Relaxed structures: Fm-3m NiSi2(110) on I41md NbAs(103)

4 cells of NiSi2(110) on 3 of NbAs(103), with [1-11] along [3-3-1]; the film is strained by +2.9% and −3.6% in the plane and +0.9% along its normal. The learned potential PET-MAD placed the film on the substrate, for up to three pairs of terminations. DFT then relaxed up to 6 Å on each side of the interface, with the rest of the substrate held and the rest of the film rigid, and the same atoms of each slab alone.

The interface (30 As, 30 Nb, 28 Ni and 56 Si atoms), relaxed in r2SCAN+rVV10:
144
Lattice="-5.1803 -7.8209 0 5.1803 -7.8209 0 0 0 38.4" pbc="T T F"
As -0.001 -12.98 6.942
As -1.727 -5.159 6.942
As 1.726 -5.159 6.942
Nb -1.727 -11.079 7.251
Nb 1.727 -11.079 7.251
Nb 0 -3.259 7.251
Nb -0.001 -15.397 7.538
Nb -1.728 -7.576 7.538
Nb 1.726 -7.576 7.538
As -3.453 -9.36 7.97
As 0.001 -9.36 7.97
As 3.454 -9.36 7.97
Nb -3.453 -5.385 9.117
Nb 0 -5.385 9.117
Nb 3.454 -5.385 9.117
Nb -1.727 -9.936 9.916
Nb 1.726 -9.936 9.916
Nb -0.001 -2.115 9.916
As -0.002 -15.084 9.993
As -1.729 -7.263 9.993
As 1.725 -7.263 9.993
As 0 -11.825 10.58
As -1.727 -4.004 10.58
As 1.726 -4.004 10.58
Nb -3.453 -7.737 11.878
Nb 0 -7.737 11.878
Nb 3.454 -7.737 11.878
Nb -1.727 -12.219 12.525
Nb 1.727 -12.219 12.525
As -1.727 -9.601 12.534
As 1.727 -9.601 12.534
Nb 0 -4.398 12.525
As 0 -1.78 12.534
As 0 -14.083 13.181
As -1.727 -6.262 13.181
As 1.727 -6.262 13.181
Nb -3.453 -10.038 14.44
Nb 0.003 -10.021 14.468
Nb 3.451 -10.021 14.468
As -1.719 -11.895 15.105
As 1.727 -11.903 15.109
Nb -3.453 -6.687 15.114
Nb 0.002 -6.677 15.142
Nb 3.452 -6.677 15.142
As -0.007 -4.074 15.105
As -1.746 -8.544 15.742
As 0.02 -0.724 15.742
As 1.727 -8.518 15.773
Nb 0.015 -12.381 17.024
Nb -1.741 -4.56 17.024
Nb 1.727 -4.509 17.001
Nb -3.453 -9.047 17.724
Nb -0.067 -8.928 17.676
Nb 3.522 -8.927 17.676
As -3.453 -6.38 17.746
As -0.003 -6.35 17.814
As 3.458 -6.35 17.813
As 1.727 -10.712 18.098
As -1.697 -10.878 18.212
As -0.029 -3.057 18.213
Si -1.923 -8.859 19.838
Ni 1.728 -3.431 19.847
Si 0.199 -1.036 19.838
Si 0.395 -12.986 19.859
Si -2.118 -5.165 19.859
Ni -3.452 -7.105 20.008
Si 0.505 -5.408 19.997
Si 2.953 -5.407 19.997
Ni 1.729 -7.405 20.133
Si 0.462 -9.263 20.179
Si 2.995 -9.263 20.18
Ni 1.728 -11.176 20.331
Ni -0.935 -13.095 21.893
Si -2.219 -11.128 21.854
Si 0.394 -7.287 21.948
Si 3.063 -7.287 21.948
Si -4.738 -7.171 21.879
Si -2.165 -7.171 21.879
Ni -0.788 -5.274 21.893
Si 0.496 -3.307 21.854
Si 0.316 -11.152 22.005
Ni -0.991 -9.189 21.961
Si -2.039 -3.331 22.005
Ni -0.732 -1.368 21.961
Si 0.429 -13.086 23.803
Si 0.416 -9.203 23.826
Si 3.042 -9.203 23.826
Ni 1.729 -7.279 23.85
Ni -3.451 -7.188 23.849
Si -2.152 -5.265 23.803
Si 0.465 -5.299 23.828
Si 2.993 -5.299 23.828
Ni 1.729 -11.132 23.858
Si -2.209 -9.186 23.861
Ni 1.729 -3.354 23.864
Si 0.486 -1.365 23.861
Ni -0.861 -13.111 25.756
Si -2.146 -11.155 25.756
Si 0.424 -11.155 25.758
Ni -0.861 -9.2 25.756
Si -4.756 -7.244 25.758
Si -2.146 -7.244 25.756
Si 0.424 -7.244 25.758
Si 3.034 -7.244 25.756
Ni -0.861 -5.29 25.756
Si -2.146 -3.334 25.756
Si 0.424 -3.334 25.758
Ni -0.861 -1.379 25.756
Si 0.456 -13.107 27.646
Si -2.18 -9.196 27.645
Si 0.456 -9.197 27.646
Si 3 -9.196 27.645
Si -2.18 -5.286 27.645
Si 0.456 -5.286 27.646
Si 3 -5.286 27.645
Si 0.456 -1.376 27.646
Ni 1.729 -11.153 27.658
Ni -3.452 -7.242 27.658
Ni 1.729 -7.243 27.658
Ni 1.729 -3.332 27.658
Ni -0.863 -13.104 29.465
Ni -0.863 -9.194 29.465
Ni -0.863 -5.283 29.465
Ni -0.863 -1.373 29.465
Si -2.142 -11.147 29.616
Si 0.415 -11.148 29.614
Si -4.766 -7.237 29.614
Si -2.142 -7.236 29.616
Si 0.415 -7.237 29.614
Si 3.038 -7.236 29.616
Si -2.142 -3.326 29.616
Si 0.415 -3.327 29.614
Ni 1.724 -11.132 31.421
Ni -3.456 -7.221 31.421
Ni 1.724 -7.221 31.421
Ni 1.724 -3.311 31.421
Si 0.373 -13.09 31.53
Si -2.109 -9.179 31.525
Si 0.373 -9.179 31.53
Si 3.071 -9.179 31.525
Si -2.109 -5.269 31.525
Si 0.373 -5.269 31.53
Si 3.071 -5.269 31.525
Si 0.373 -1.358 31.53

The strained slab of Fm-3m NiSi2(110) alone (28 Ni and 56 Si atoms), relaxed in r2SCAN+rVV10:
84
Lattice="-5.1803 -7.8209 0 5.1803 -7.8209 0 0 0 25.6" pbc="T T F"
Si 0.376 -13.106 7.018
Si -2.095 -9.196 7.02
Si 0.376 -9.196 7.019
Si 3.085 -9.196 7.02
Si -2.095 -5.286 7.02
Si 0.375 -5.285 7.018
Si 3.086 -5.286 7.02
Si 0.375 -1.375 7.019
Ni 1.731 -11.15 7.096
Ni -3.45 -7.24 7.096
Ni 1.73 -7.24 7.096
Ni 1.731 -3.329 7.096
Si -2.143 -11.154 8.913
Si 0.426 -11.155 8.914
Si -4.754 -7.244 8.914
Si -2.143 -7.244 8.913
Si 0.426 -7.244 8.914
Si 3.037 -7.244 8.913
Si -2.143 -3.334 8.913
Si 0.426 -3.334 8.914
Ni -0.858 -13.109 9.061
Ni -0.858 -9.199 9.061
Ni -0.858 -5.289 9.061
Ni -0.858 -1.378 9.061
Si 0.454 -13.114 10.899
Ni 1.732 -11.158 10.875
Si -2.17 -9.203 10.899
Si 0.455 -9.203 10.899
Si 3.01 -9.203 10.899
Ni -3.448 -7.248 10.875
Ni 1.732 -7.248 10.875
Si -2.17 -5.293 10.899
Si 0.455 -5.293 10.899
Si 3.01 -5.293 10.899
Ni 1.732 -3.338 10.875
Si 0.454 -1.383 10.899
Ni -0.857 -13.118 12.802
Si -2.142 -11.162 12.802
Si 0.428 -11.162 12.803
Ni -0.857 -9.208 12.802
Si -4.752 -7.252 12.803
Si -2.142 -7.252 12.802
Si 0.428 -7.252 12.803
Si 3.038 -7.252 12.802
Ni -0.857 -5.297 12.802
Si -2.142 -3.341 12.802
Si 0.428 -3.341 12.803
Ni -0.857 -1.387 12.802
Si 0.46 -13.115 14.691
Ni 1.733 -11.16 14.704
Si -2.176 -9.204 14.69
Si 0.46 -9.204 14.691
Si 3.004 -9.204 14.69
Ni -3.448 -7.25 14.704
Ni 1.733 -7.25 14.704
Si -2.176 -5.293 14.69
Si 0.46 -5.294 14.691
Si 3.004 -5.293 14.69
Ni 1.733 -3.34 14.704
Si 0.46 -1.383 14.691
Ni -0.859 -13.111 16.511
Ni -0.859 -9.201 16.511
Ni -0.859 -5.291 16.511
Ni -0.859 -1.38 16.511
Si -2.138 -11.154 16.661
Si 0.419 -11.155 16.66
Si -4.762 -7.245 16.66
Si -2.138 -7.244 16.661
Si 0.419 -7.245 16.66
Si 3.042 -7.244 16.661
Si -2.138 -3.333 16.661
Si 0.419 -3.335 16.66
Ni 1.728 -11.139 18.467
Ni -3.452 -7.229 18.467
Ni 1.728 -7.229 18.467
Ni 1.728 -3.318 18.467
Si 0.377 -13.097 18.575
Si -2.105 -9.187 18.57
Si 0.377 -9.187 18.575
Si 3.075 -9.187 18.57
Si -2.105 -5.276 18.57
Si 0.377 -5.276 18.575
Si 3.075 -5.276 18.57
Si 0.377 -1.366 18.575
